Relaxed point defects in Cu2BeSnS4 (I-4)

Each is one defect in a periodic cell, named by the atoms that it adds and removes. Nearby atoms may have rearranged, and its site needn't be the most stable one. Unless it was free, the lattice is the bulk crystal's, which may come from another functional.

S in place of one Be atom (Be5Cu12S25Sn6, charge +1, atomic moments summing to 0.8 μB), loosely relaxed in r2SCAN:
48
Lattice="2.6525 -7.9575 -5.2193 2.6525 7.9575 -5.2193 7.9575 -2.6525 5.2193" pbc="T T T"
Cu 5.333 -2.762 -7.906
S 6.752 -1.62 -6.602
S 3.899 1.558 -6.504
S 4.113 -3.981 -6.391
S 4.754 -0.305 -5.721
Cu 2.666 -7.927 -5.192
Be 5.303 -5.305 -5.225
Cu 8.039 -2.735 -5.176
Be 10.557 -0.025 -5.224
S 4.088 4.077 -4.069
S 4.018 -6.498 -4.012
S 6.608 -4.118 -4.033
S 11.953 -4.099 -4.012
S 9.232 -1.186 -4.042
S 6.759 1.265 -3.965
S 3.76 -1.286 -3.911
Sn 5.383 -7.989 -2.651
Cu 2.688 -5.272 -2.62
Cu 7.957 -5.279 -2.588
Sn 10.545 -2.676 -2.649
Sn 5.362 -2.637 -2.587
Cu 7.968 0.037 -2.553
Sn 5.416 2.654 -2.598
Sn 10.611 2.67 -2.581
Cu 2.605 0.063 -2.532
S 9.126 -9.279 -1.156
S 6.774 -6.647 -1.192
S 3.879 -3.955 -1.188
S 6.816 -1.323 -1.153
S 3.874 1.384 -1.186
S 9.155 -3.968 -1.142
S 1.463 -1.331 -1.145
S 9.144 1.387 -1.139
S 6.836 3.98 -1.145
Cu 5.334 -5.28 0.025
Be 2.703 -2.641 -0.017
Be 7.984 -2.644 0.023
Cu 5.365 0.054 -0.016
Be 7.983 2.686 0.034
Cu 10.537 -5.417 0.053
Cu 10.545 0.1 0.091
S 4.049 -1.455 1.121
S 9.202 -6.823 1.215
S 6.682 -3.825 1.189
S 9.25 -1.415 1.215
S 6.663 1.503 1.205
Cu 5.321 -2.663 2.596
Sn 7.915 0.018 2.652

S in place of one Be atom (Be5Cu12S25Sn6, charge -1, atomic moments summing to 0.8 μB), loosely relaxed in r2SCAN:
48
Lattice="2.6525 -7.9575 -5.2193 2.6525 7.9575 -5.2193 7.9575 -2.6525 5.2193" pbc="T T T"
Cu 5.291 0.041 -10.386
Cu 5.353 -2.654 -7.91
Sn 7.95 -0.047 -7.876
S 4.123 -3.988 -6.48
S 6.552 -1.359 -6.526
S 4.098 1.385 -6.461
Be 5.312 -5.284 -5.251
Cu 7.952 -2.66 -5.345
Be 10.532 -0.035 -5.274
Cu 2.713 2.676 -5.247
S 4.024 -6.459 -4.061
S 6.588 -4.05 -4.101
S 9.249 -1.211 -4.103
S 4.985 -0.495 -4.058
S 11.9 -4.08 -4.02
S 6.91 1.364 -3.999
S 4.083 4.088 -4.049
S 3.219 -1.685 -3.82
Cu 7.918 -5.268 -2.693
Sn 5.422 2.628 -2.654
Cu 2.665 -5.262 -2.61
Sn 5.341 -2.526 -2.648
Sn 10.643 -2.533 -2.621
Cu 8.054 0.038 -2.566
Cu 2.493 0.018 -2.461
S 6.793 -6.66 -1.275
S 9.099 -3.892 -1.308
S 9.15 -9.269 -1.201
S 3.932 -3.958 -1.198
S 6.871 -1.304 -1.152
S 3.871 1.37 -1.205
S 6.811 3.979 -1.186
S 1.412 -1.379 -1.051
S 9.199 1.388 -1.134
Cu 10.342 -5.509 -0.315
Cu 5.481 -5.2 -0.075
Be 2.741 -2.691 0.001
Be 8.028 -2.613 -0.009
Cu 5.377 0.031 -0.038
Be 7.987 2.704 -0.012
S 9.18 -6.853 1.139
S 4.041 -1.446 1.127
S 6.753 -3.785 1.188
S 9.318 -1.416 1.177
S 6.665 1.508 1.154
Sn 7.984 -5.317 2.61
Cu 5.325 -2.659 2.581
Sn 7.937 0.008 2.565

S in place of one Sn atom (Be6Cu12S25Sn5, charge +1, atomic moments summing to 0.8 μB), loosely relaxed in r2SCAN:
48
Lattice="2.6525 -7.9575 -5.2193 2.6525 7.9575 -5.2193 7.9575 -2.6525 5.2193" pbc="T T T"
Cu 5.324 -2.642 -7.901
Sn 7.936 -0.001 -7.834
S 4.133 -3.985 -6.417
S 6.476 -1.285 -6.378
S 4.122 1.323 -6.412
Cu 7.984 -2.727 -5.296
Be 5.338 -5.276 -5.243
Cu 2.668 -2.661 -5.209
Be 5.27 0.025 -5.181
Be 10.583 -0.009 -5.226
Cu 7.928 2.619 -5.153
Cu 2.688 2.732 -5.205
S 4.02 -6.495 -4.088
S 11.896 -4.092 -4.076
S 9.277 -1.24 -4.067
S 3.905 4.231 -4.149
S 6.622 -4.115 -4.033
S 4.008 -1.203 -4.018
S 6.593 1.268 -3.905
Cu 7.937 -0.016 -2.65
Cu 2.683 -5.316 -2.63
Cu 7.938 -5.314 -2.581
Sn 5.304 -2.674 -2.584
Sn 10.611 -2.664 -2.599
Cu 2.753 0.079 -2.579
Cu 7.885 5.237 -2.602
S 5.415 2.555 -2.455
S 9.088 -9.284 -1.214
S 6.723 -6.641 -1.161
S 3.829 -3.962 -1.17
S 9.149 -3.979 -1.173
S 1.478 -1.256 -1.223
S 6.776 -1.349 -1.172
S 3.958 1.346 -1.181
S 9.156 1.325 -1.224
S 6.716 3.831 -1.243
Cu 10.586 -10.573 -0.023
Be 7.976 -2.656 0.005
Be 2.603 -2.619 -0.029
Cu 5.309 -0.005 0.019
Be 7.97 2.583 0.008
S 9.268 -6.791 1.172
S 6.657 -3.851 1.182
S 3.946 -1.47 1.186
S 9.291 -1.445 1.173
S 6.654 1.452 1.221
Sn 8.001 -5.294 2.601
Sn 7.969 -0.025 2.627

Cu in place of one S atom (Be6Cu13S23Sn6, charge +1), loosely relaxed in r2SCAN:
48
Lattice="2.6525 -7.9575 -5.2193 2.6525 7.9575 -5.2193 7.9575 -2.6525 5.2193" pbc="T T T"
Cu 5.33 -2.723 -7.724
Cu 5.091 2.792 -7.633
S 6.543 -1.281 -6.446
S 4.125 1.25 -6.366
S 4.071 -4.094 -6.257
Be 5.649 -5.106 -5.422
Cu 8.035 -2.595 -5.285
Be 10.554 0.006 -5.262
Cu 2.637 -2.58 -5.153
Be 5.36 -0.071 -5.228
Cu 2.68 2.622 -5.202
Be 5.335 5.323 -5.149
Cu 3.599 -6.074 -4.467
S 6.663 1.154 -4.061
S 11.914 -4.219 -3.953
S 6.717 -4.066 -4.033
S 4.026 -1.191 -4.005
S 9.332 -1.191 -4.029
S 4.01 4.083 -4.001
Sn 4.996 -7.671 -2.862
Cu 7.947 -5.367 -2.59
Sn 5.33 -2.656 -2.588
Sn 10.604 -2.676 -2.601
Cu 2.681 0.013 -2.588
Cu 7.969 -0.019 -2.591
Sn 5.403 2.636 -2.643
Sn 10.615 2.65 -2.587
S 6.7 -6.71 -1.27
S 3.867 -3.975 -1.151
S 9.136 -3.993 -1.184
S 1.504 -1.336 -1.156
S 6.787 -1.349 -1.161
S 3.919 1.334 -1.186
S 9.178 1.305 -1.168
S 6.814 3.94 -1.165
S 9.201 -9.264 -1.126
Cu 10.421 5.078 -0.138
Cu 5.358 -5.337 -0.019
Be 7.953 -2.69 -0.004
Be 7.965 2.597 0.006
Cu 5.302 -0.073 0.073
S 9.288 -6.79 1.166
S 6.638 -3.852 1.203
S 9.295 -1.507 1.174
S 6.651 1.426 1.193
S 3.88 -1.399 1.275
Cu 5.3 -2.611 2.603
Sn 7.979 -0.039 2.565

Cu in place of one S atom (Be6Cu13S23Sn6, charge -1), loosely relaxed in r2SCAN:
48
Lattice="2.6525 -7.9575 -5.2193 2.6525 7.9575 -5.2193 7.9575 -2.6525 5.2193" pbc="T T T"
Cu 5.419 -2.523 -7.875
Cu 4.96 2.918 -7.473
S 4.214 -3.91 -6.572
S 6.547 -1.201 -6.423
S 4.049 1.291 -6.303
Be 5.467 -5.079 -5.458
Cu 7.963 -2.544 -5.211
Be 5.321 -0.02 -5.207
Cu 3.577 -6.189 -4.169
S 4.016 4.154 -4.067
S 6.601 -4.077 -4.038
S 11.855 -4.102 -3.993
S 3.975 -1.197 -4.041
S 9.365 -1.145 -4.021
S 6.625 1.191 -4.038
Sn 5.134 -7.644 -2.782
Sn 5.331 2.687 -2.652
Cu 7.808 5.207 -2.722
Cu 7.878 -5.334 -2.574
Sn 10.553 -2.655 -2.555
Sn 5.265 -2.636 -2.586
Cu 2.626 0.006 -2.622
Cu 8.002 0.051 -2.576
S 9.072 -9.389 -1.414
S 6.76 -1.317 -1.217
S 3.841 1.384 -1.214
S 6.789 -6.716 -1.143
S 9.1 -3.992 -1.144
S 3.824 -3.907 -1.108
S 1.453 -1.2 -1.091
S 9.083 1.427 -1.124
S 6.704 3.986 -1.14
Cu 10.329 5.14 -0.224
Be 8.108 -8.087 -0.094
Cu 5.349 -5.324 0.009
Cu 10.607 -5.329 -0.022
Be 7.867 -2.666 0.019
Be 2.637 -2.493 0.036
Cu 5.273 -0.001 -0.002
Cu 10.547 0.083 0.001
Be 7.888 2.636 0.016
S 9.903 -7.358 0.811
S 9.254 -1.467 1.147
S 6.612 -3.826 1.169
S 3.887 -1.359 1.235
S 6.592 1.467 1.214
Sn 8.134 -5.437 2.503
Sn 7.96 -0.014 2.574

Cu in place of one S atom (Be6Cu13S23Sn6, charge -3), loosely relaxed in r2SCAN:
48
Lattice="2.6525 -7.9575 -5.2193 2.6525 7.9575 -5.2193 7.9575 -2.6525 5.2193" pbc="T T T"
Cu 5.581 -2.538 -7.981
Cu 5.38 2.546 -7.568
S 4.15 -3.634 -6.638
S 6.579 -1.325 -6.344
S 4.138 1.247 -6.281
Be 5.341 -4.75 -5.443
Cu 8.094 -2.598 -5.177
Be 5.442 -0.043 -5.159
Cu 2.674 2.723 -5.172
Cu 2.671 -2.603 -5.138
Be 5.276 5.298 -5.141
Cu 3.782 -6.311 -4.544
S 6.793 1.168 -4.154
S 11.939 -4.116 -4.046
S 6.59 -3.973 -3.983
S 9.458 -1.166 -3.97
S 4.147 3.993 -3.991
S 3.975 -1.074 -3.926
Sn 10.644 2.307 -2.898
Sn 5.06 -7.656 -2.664
Cu 7.789 5.234 -2.703
Cu 7.911 -5.264 -2.559
Sn 10.67 -2.687 -2.551
Cu 7.975 0.022 -2.575
Sn 5.256 -2.564 -2.517
Cu 2.491 0.039 -2.503
Sn 5.282 2.231 -2.419
S 9.115 -9.397 -1.415
S 1.404 -1.544 -1.241
S 6.759 3.943 -1.172
S 6.938 -6.766 -1.149
S 3.92 -3.986 -1.107
S 9.118 -3.914 -1.109
S 6.693 -1.217 -1.13
S 9.098 1.36 -1.091
S 2.978 1.315 -0.611
Cu 10.35 4.982 -0.437
Be 8.223 -8.098 -0.026
Cu 5.504 -5.329 -0.044
Be 7.918 2.666 -0.023
Be 7.87 -2.577 0.057
Cu 5.072 0.145 0.07
S 10.067 -7.422 0.848
S 6.638 -3.766 1.181
S 9.246 -1.396 1.185
S 6.575 1.517 1.19
S 3.817 -1.402 1.259
Sn 7.96 0.084 2.614

Cu in place of one S atom (Be6Cu13S23Sn6, charge -4, atomic moments summing to 0.8 μB), loosely relaxed in r2SCAN:
48
Lattice="2.6525 -7.9575 -5.2193 2.6525 7.9575 -5.2193 7.9575 -2.6525 5.2193" pbc="T T T"
Cu 5.631 -2.504 -7.968
Cu 5.426 2.524 -7.623
S 4.333 -3.501 -6.451
S 6.64 -1.255 -6.349
S 4.15 1.263 -6.304
Be 5.446 -4.722 -5.386
Cu 8.097 -2.592 -5.184
Be 5.456 -0.014 -5.166
Cu 2.637 2.712 -5.161
Be 5.257 5.295 -5.168
Cu 2.712 -2.574 -5.104
Cu 3.742 -6.292 -4.598
S 6.797 1.194 -4.154
S 11.895 -4.196 -4.015
S 4.129 4 -4.02
S 6.676 -3.979 -3.913
S 9.438 -1.171 -3.942
S 4.006 -1.027 -3.894
Sn 10.609 2.308 -2.916
Cu 7.748 5.219 -2.751
Sn 5.068 -7.603 -2.688
Cu 7.957 0.027 -2.568
Cu 8.012 -5.302 -2.537
Sn 10.672 -2.715 -2.548
Sn 5.279 -2.561 -2.54
Cu 2.47 0.056 -2.506
Sn 5.227 2.221 -2.431
S 9.035 -9.507 -1.356
S 1.39 -1.553 -1.264
S 6.955 -6.77 -1.152
S 6.707 3.926 -1.214
S 3.919 -3.977 -1.137
S 9.149 -3.938 -1.087
S 6.696 -1.228 -1.13
S 9.078 1.372 -1.094
S 2.942 1.327 -0.611
Cu 10.326 4.912 -0.394
Cu 5.51 -5.328 -0.066
Be 8.203 -8.153 -0.044
Cu 5.032 0.129 0.033
Be 7.836 2.643 -0.038
Be 7.894 -2.582 0.059
S 10.037 -7.404 0.815
S 6.508 1.504 1.104
S 6.628 -3.764 1.16
S 3.786 -1.398 1.234
S 9.238 -1.431 1.158
Sn 7.969 0.117 2.715

Cu in place of one Be atom (Be5Cu13S24Sn6, charge -1), loosely relaxed in r2SCAN:
48
Lattice="2.6525 -7.9575 -5.2193 2.6525 7.9575 -5.2193 7.9575 -2.6525 5.2193" pbc="T T T"
Cu 5.292 0.023 -10.405
Cu 5.301 -2.71 -7.866
Sn 7.958 -0.046 -7.842
S 6.54 -1.405 -6.487
S 4.038 1.393 -6.475
S 4.111 -3.993 -6.405
Be 5.312 -5.308 -5.231
Cu 7.942 -2.684 -5.225
Cu 5.294 0.001 -5.209
Be 10.571 0.004 -5.24
Be 5.315 5.275 -5.226
S 9.26 -1.187 -4.075
S 4.007 -6.484 -4.041
S 6.596 -4.116 -4.031
S 11.905 -4.11 -4.022
S 3.903 -1.258 -3.952
S 6.714 1.242 -3.959
S 4.025 4.077 -4.049
Cu 2.633 -5.285 -2.648
Cu 7.962 -5.298 -2.605
Sn 5.263 -2.667 -2.602
Sn 10.605 -2.601 -2.618
Cu 2.61 -0.014 -2.555
Cu 7.995 -0.012 -2.562
Sn 5.361 2.647 -2.602
Sn 10.613 2.638 -2.6
S 9.137 -9.259 -1.183
S 6.758 -6.651 -1.213
S 3.834 -4.013 -1.166
S 9.154 -3.948 -1.197
S 6.781 -1.362 -1.185
S 3.848 1.348 -1.189
S 9.149 1.361 -1.152
S 6.791 3.986 -1.159
S 1.435 -1.36 -1.138
Cu 5.348 -5.289 0.026
Cu 10.602 -5.31 -0.006
Be 7.976 -2.655 -0.008
Cu 5.335 0.007 -0.013
Cu 10.588 0 0.005
Be 7.963 2.673 0.001
S 9.234 -6.761 1.145
S 3.989 -1.474 1.141
S 6.681 -3.831 1.186
S 9.271 -1.462 1.196
S 6.659 1.467 1.182
Cu 5.312 -2.649 2.595
Sn 7.958 0 2.609

Cu in place of one Sn atom (Be6Cu13S24Sn5, charge -3), loosely relaxed in r2SCAN:
48
Lattice="2.6525 -7.9575 -5.2193 2.6525 7.9575 -5.2193 7.9575 -2.6525 5.2193" pbc="T T T"
Cu 5.414 -2.7 -7.858
Sn 7.96 -0.045 -7.829
S 4.138 -3.982 -6.392
S 6.51 -1.319 -6.384
S 4.113 1.313 -6.391
Be 5.36 -5.38 -5.281
Cu 8.03 -2.715 -5.273
Cu 2.669 -2.645 -5.209
Be 10.596 -0.013 -5.23
Be 5.391 0.06 -5.164
Cu 7.906 2.621 -5.175
Cu 2.702 2.718 -5.192
Be 5.222 5.251 -5.158
Cu 2.656 7.938 -5.207
S 3.998 -6.504 -4.023
S 11.938 -4.167 -4.024
S 6.612 -4.104 -4.049
S 4.003 -1.17 -4.037
S 9.294 -1.179 -4.026
S 6.524 1.26 -3.994
S 4.094 4.044 -3.992
Sn 10.658 -2.64 -2.65
Cu 7.851 0.032 -2.653
Cu 2.646 -5.3 -2.614
Cu 7.958 -5.305 -2.616
Sn 5.293 -2.659 -2.604
Cu 2.7 0.072 -2.568
Cu 5.294 2.648 -2.584
Sn 10.575 2.659 -2.569
Cu 7.904 5.238 -2.57
S 9.147 -9.277 -1.191
S 6.769 -6.652 -1.189
S 3.828 -3.954 -1.176
S 9.158 -3.942 -1.201
S 1.479 -1.33 -1.211
S 6.759 -1.348 -1.173
S 9.114 1.319 -1.198
S 3.892 1.432 -1.226
S 6.722 3.86 -1.237
Be 7.907 2.703 -0.074
Be 7.957 -2.645 -0.004
Cu 5.244 0.046 -0.038
S 9.243 -6.757 1.184
S 6.65 -3.848 1.168
S 3.967 -1.478 1.18
S 9.275 -1.445 1.165
S 6.651 1.447 1.174
Sn 7.977 0.015 2.615

Cu in place of one Sn atom (Be6Cu13S24Sn5, charge -2, atomic moments summing to 0.9 μB), loosely relaxed in r2SCAN:
48
Lattice="2.6525 -7.9575 -5.2193 2.6525 7.9575 -5.2193 7.9575 -2.6525 5.2193" pbc="T T T"
Cu 5.394 -2.751 -7.868
Sn 7.959 -0.033 -7.828
S 4.128 -3.999 -6.384
S 6.5 -1.319 -6.393
S 4.103 1.318 -6.401
Be 5.366 -5.379 -5.264
Cu 8.025 -2.709 -5.274
Cu 2.666 -2.649 -5.204
Be 10.597 -0.008 -5.228
Be 5.357 0.052 -5.177
Cu 7.907 2.621 -5.191
Cu 2.688 2.715 -5.184
Be 5.256 5.25 -5.168
Cu 2.66 7.945 -5.205
S 4.003 -6.503 -4.023
S 11.948 -4.157 -4.014
S 6.617 -4.104 -4.045
S 3.997 -1.173 -4.033
S 9.29 -1.186 -4.029
S 6.51 1.282 -4.006
S 4.109 4.02 -3.999
Cu 7.878 0.072 -2.678
Cu 2.651 -5.304 -2.619
Cu 7.957 -5.306 -2.611
Sn 10.639 -2.653 -2.626
Sn 5.304 -2.646 -2.62
Cu 2.684 0.058 -2.557
Cu 5.305 2.643 -2.598
Sn 10.589 2.659 -2.581
Cu 7.913 5.245 -2.582
S 9.148 -9.275 -1.185
S 6.763 -6.647 -1.183
S 3.84 -3.952 -1.194
S 9.152 -3.949 -1.189
S 1.474 -1.345 -1.188
S 6.765 -1.328 -1.189
S 9.125 1.336 -1.187
S 3.89 1.421 -1.231
S 6.732 3.872 -1.237
Be 7.95 -2.638 -0.005
Cu 5.247 0.041 -0.036
Be 7.908 2.704 -0.048
S 9.245 -6.761 1.186
S 6.653 -3.849 1.171
S 3.97 -1.472 1.185
S 9.267 -1.451 1.179
S 6.648 1.451 1.179
Sn 7.968 0.014 2.615

Be in place of one S atom (Be7Cu12S23Sn6, charge +2), loosely relaxed in r2SCAN:
48
Lattice="2.6525 -7.9575 -5.2193 2.6525 7.9575 -5.2193 7.9575 -2.6525 5.2193" pbc="T T T"
Cu 5.353 -2.649 -7.752
Cu 5.015 2.837 -7.594
S 4.051 -3.91 -6.359
S 6.537 -1.263 -6.407
S 4.12 1.25 -6.358
Be 5.527 -4.904 -5.44
Cu 7.994 -2.606 -5.261
Be 5.325 -0.077 -5.215
Be 10.537 0.007 -5.243
Cu 2.668 2.62 -5.215
Be 5.288 5.213 -5.138
S 11.914 -4.168 -3.972
S 6.657 -4.055 -3.998
S 3.969 -1.168 -3.986
S 9.308 -1.197 -4.021
S 6.674 1.125 -4.049
S 3.978 4.059 -3.967
Sn 4.828 -7.479 -2.721
Sn 10.53 2.607 -2.695
Sn 5.466 2.654 -2.682
Sn 10.593 -2.658 -2.592
Sn 5.291 -2.635 -2.583
Cu 2.628 0.035 -2.589
Cu 7.998 -0.018 -2.558
Cu 7.904 -5.342 -2.547
S 9.154 -9.224 -1.159
S 6.703 -6.705 -1.223
S 3.842 -3.985 -1.153
S 9.1 -3.945 -1.178
S 6.751 -1.309 -1.161
S 6.791 3.981 -1.164
S 1.461 -1.351 -1.108
S 9.174 1.336 -1.146
S 3.784 1.447 -1.122
Be 3.072 -0.277 -0.239
Cu 10.322 5.077 -0.226
Cu 5.337 -5.343 -0.011
Cu 10.552 -5.22 0.044
Be 7.939 -2.638 -0.009
Be 7.964 2.648 0.017
Cu 5.389 -0.029 0.13
S 9.281 -6.78 1.154
S 6.599 -3.814 1.166
S 9.255 -1.454 1.191
S 6.647 1.503 1.226
S 3.823 -1.376 1.261
Cu 5.359 -2.627 2.639
Sn 7.969 0.025 2.616

Be in place of one S atom (Be7Cu12S23Sn6, charge -2), loosely relaxed in r2SCAN:
48
Lattice="2.6525 -7.9575 -5.2193 2.6525 7.9575 -5.2193 7.9575 -2.6525 5.2193" pbc="T T T"
Sn 7.78 0.047 -7.909
Cu 5.478 -2.801 -7.823
Cu 4.827 2.943 -7.612
S 3.977 -3.753 -6.379
S 6.556 -1.422 -6.37
S 4.165 1.214 -6.427
Be 5.422 -4.74 -5.407
Cu 8.098 -2.738 -5.263
Be 5.451 -0.053 -5.255
Cu 2.76 2.656 -5.228
Be 5.469 5.196 -4.889
S 6.843 1.157 -4.352
S 9.389 -1.23 -4.08
S 11.958 -4.303 -3.989
S 3.996 -1.045 -3.971
S 6.593 -3.967 -3.948
S 4.176 3.91 -3.909
Sn 10.675 -2.705 -2.679
Cu 8.015 0.043 -2.749
Cu 7.954 -5.266 -2.618
Sn 5.226 -2.536 -2.516
Cu 2.521 -0.032 -2.528
Sn 5.512 2.183 -2.471
S 6.834 -6.76 -1.327
S 6.728 -1.138 -1.261
S 3.735 -3.951 -1.242
S 9.099 -3.853 -1.23
S 9.138 1.213 -1.162
S 6.942 3.92 -1.186
S 9.297 -9.261 -1.143
S 1.747 -1.284 -0.721
S 3.273 1.403 -0.718
Cu 5.35 -5.318 -0.353
Cu 10.307 4.898 -0.365
Be 7.865 -2.518 -0.104
Be 7.983 -7.949 -0.029
Be 7.986 2.535 -0.05
Cu 10.503 -5.093 0.124
Cu 5.23 -0.039 0.157
Be 1.861 0.429 0.241
S 6.487 -3.728 0.777
S 9.204 -6.719 1.096
S 9.259 -1.468 1.186
S 6.609 1.472 1.191
S 4.097 -1.561 1.466
Sn 7.785 -5.015 2.588
Sn 8.004 0.055 2.586
Cu 5.609 -2.768 2.671

Be in place of one S atom (Be7Cu12S23Sn6, charge -4), loosely relaxed in r2SCAN:
48
Lattice="2.6525 -7.9575 -5.2193 2.6525 7.9575 -5.2193 7.9575 -2.6525 5.2193" pbc="T T T"
Cu 5.434 -2.526 -7.937
Sn 7.784 0.042 -7.931
S 4.216 -3.778 -6.49
S 4.166 1.327 -6.396
S 6.501 -1.355 -6.315
Cu 7.981 -2.699 -5.179
Cu 12.921 -2.588 -5.227
Cu 2.692 -2.548 -5.19
Be 5.362 0.011 -5.214
Be 5.165 -5.049 -5.117
Be 4.486 -7.114 -4.852
Cu 3.075 -5.582 -4.454
S 6.732 1.201 -4.206
S 4.007 4.225 -4.164
S 11.817 -4.112 -3.98
S 9.273 -1.173 -4.022
S 6.538 -3.998 -3.896
S 3.979 -1.07 -3.9
Sn 5.074 2.403 -2.672
Sn 10.615 -2.56 -2.566
Cu 7.867 0.045 -2.624
Cu 7.981 4.9 -2.578
Cu 7.914 -5.239 -2.514
Sn 5.248 -2.562 -2.45
Cu 2.683 0.156 -2.425
S 8.955 -9.371 -1.342
S 6.692 -6.684 -1.25
S 3.745 -3.877 -1.187
S 9.135 -3.862 -1.138
S 6.76 -1.274 -1.067
S 9.021 1.328 -1.142
S 6.665 3.823 -1.127
S 1.535 -0.92 -0.718
S 3.613 1.31 -0.491
Be 7.867 -7.99 -0.153
Cu 5.321 -5.172 -0.077
Cu 10.625 0.044 -0.052
Be 7.866 2.59 0.017
Be 7.933 -2.638 0.137
Be 2.726 -2.503 0.117
Cu 5.318 -0.092 0.299
S 9.288 -6.91 0.826
S 6.807 -3.985 1.218
S 9.287 -1.382 1.29
S 4.049 -1.637 1.421
S 6.639 1.473 1.355
Sn 8.33 -5.469 2.814
Sn 7.964 0.021 2.796

Be in place of one S atom (Be7Cu12S23Sn6, charge -3, atomic moments summing to 0.7 μB), loosely relaxed in r2SCAN:
48
Lattice="2.6525 -7.9575 -5.2193 2.6525 7.9575 -5.2193 7.9575 -2.6525 5.2193" pbc="T T T"
Sn 7.789 0.052 -7.935
Cu 5.479 -2.835 -7.796
Cu 4.816 2.955 -7.611
S 4.187 1.206 -6.453
S 6.581 -1.403 -6.371
S 4.064 -3.635 -6.164
Be 5.477 -4.692 -5.34
Cu 8.123 -2.737 -5.283
Be 5.463 -0.046 -5.251
Cu 2.717 2.616 -5.232
Be 5.446 5.192 -4.893
S 6.824 1.174 -4.323
S 9.4 -1.231 -4.078
S 11.937 -4.352 -3.991
S 6.678 -3.966 -3.902
S 4.006 -0.989 -3.925
S 4.155 3.89 -3.925
Sn 10.678 -2.739 -2.681
Cu 8.017 0.038 -2.747
Cu 8.011 -5.321 -2.605
Sn 5.243 -2.534 -2.543
Cu 2.483 -0.021 -2.492
Sn 5.446 2.167 -2.439
S 6.844 -6.779 -1.33
S 3.737 -3.945 -1.252
S 6.739 -1.162 -1.261
S 6.936 3.925 -1.255
S 9.36 -9.213 -1.169
S 9.118 -3.908 -1.242
S 9.133 1.226 -1.175
S 1.714 -1.285 -0.692
S 3.197 1.421 -0.692
Cu 5.347 -5.345 -0.36
Cu 10.26 4.908 -0.353
Be 8.025 -7.987 -0.057
Be 7.882 -2.573 -0.12
Be 7.917 2.528 -0.083
Cu 5.187 -0.066 0.135
Cu 10.479 -5.065 0.207
Be 1.781 0.449 0.226
S 6.474 -3.75 0.765
S 9.155 -6.703 1.12
S 9.286 -1.601 1.095
S 6.509 1.499 1.067
S 4.087 -1.579 1.454
Sn 8.164 0.179 2.502
Sn 7.775 -4.976 2.595
Cu 5.643 -2.732 2.675

Be in place of one S atom (Be7Cu12S23Sn6, charge -5, atomic moments summing to 0.8 μB), loosely relaxed in r2SCAN:
48
Lattice="2.6525 -7.9575 -5.2193 2.6525 7.9575 -5.2193 7.9575 -2.6525 5.2193" pbc="T T T"
Cu 5.482 -2.414 -7.981
S 4.408 -3.663 -6.438
S 4.173 1.325 -6.413
S 6.558 -1.292 -6.315
Be 10.448 -0.084 -5.384
Cu 12.902 -2.558 -5.281
Cu 7.988 -2.704 -5.187
Cu 2.77 -2.597 -5.206
Be 5.378 0.029 -5.213
Be 5.273 -4.981 -5.118
Be 4.495 -7.07 -4.941
Cu 3.109 -5.499 -4.631
S 3.965 4.297 -4.246
S 6.696 1.231 -4.148
S 11.792 -4.094 -4.005
S 9.218 -1.173 -3.961
S 4.015 -1.073 -3.889
S 6.618 -4 -3.825
Sn 5.115 -7.869 -2.763
Sn 4.908 2.414 -2.744
Sn 10.607 -2.572 -2.561
Cu 7.826 0.043 -2.578
Cu 7.844 4.79 -2.62
Cu 7.987 -5.298 -2.483
Cu 2.754 0.242 -2.459
Sn 5.286 -2.563 -2.444
Sn 10.989 2.442 -2.403
S 8.718 -9.489 -1.301
S 6.652 -6.672 -1.246
S 3.751 -3.861 -1.192
S 9.176 -3.894 -1.115
S 8.999 1.353 -1.148
S 6.544 3.712 -1.14
S 6.767 -1.296 -1.021
S 1.526 -0.872 -0.806
S 3.685 1.313 -0.419
Cu 10.597 0.046 -0.074
Cu 5.315 -5.155 -0.036
Be 2.698 -2.458 0.055
Be 7.8 2.545 0.051
Be 7.99 -2.66 0.167
Cu 5.361 -0.125 0.396
S 9.259 -6.92 0.762
S 9.313 -1.4 1.234
S 6.82 -3.991 1.254
S 3.995 -1.651 1.405
S 6.71 1.408 1.427
Sn 8.028 -0.1 3.013

Be in place of one Cu atom (Be7Cu11S24Sn6, charge +1), loosely relaxed in r2SCAN:
48
Lattice="2.6525 -7.9575 -5.2193 2.6525 7.9575 -5.2193 7.9575 -2.6525 5.2193" pbc="T T T"
Cu 5.295 -2.657 -7.814
Sn 7.982 -0.025 -7.788
Be 5.297 2.644 -7.833
S 4.171 1.377 -6.486
S 4.108 -3.995 -6.4
S 6.493 -1.323 -6.388
Cu 2.672 -7.929 -5.188
Be 5.286 -5.288 -5.22
Cu 2.667 -2.66 -5.2
Cu 7.963 -2.678 -5.214
Be 5.333 0.023 -5.233
Be 10.628 -0.033 -5.222
Cu 2.667 2.65 -5.224
Be 5.26 5.288 -5.23
S 3.993 -1.158 -4.052
S 6.612 -4.126 -4.039
S 11.928 -4.123 -4.048
S 9.292 -1.189 -4.04
S 6.61 1.208 -4.039
S 3.985 4.109 -4.028
S 3.938 -6.436 -3.934
Sn 5.307 -2.643 -2.652
Cu 7.969 -5.297 -2.599
Sn 10.604 -2.666 -2.643
Cu 2.651 0.011 -2.599
Cu 7.933 0 -2.6
Sn 5.293 2.65 -2.593
Sn 10.593 2.663 -2.581
S 3.762 -4.018 -1.285
S 9.164 -9.276 -1.191
S 6.791 -6.642 -1.171
S 9.174 -3.962 -1.175
S 6.748 -1.362 -1.19
S 1.458 -1.325 -1.174
S 3.821 1.341 -1.159
S 9.139 1.329 -1.182
S 6.775 3.963 -1.191
Cu 5.28 -5.294 -0.041
Be 7.959 -2.665 -0.014
Cu 5.308 -0.004 -0.001
Be 7.946 2.643 -0.008
S 6.647 -3.872 1.153
S 3.948 -1.471 1.165
S 9.274 -1.471 1.159
S 6.641 1.459 1.178
S 9.34 -6.828 1.262
Cu 5.317 -2.654 2.594
Sn 7.965 -0.005 2.586
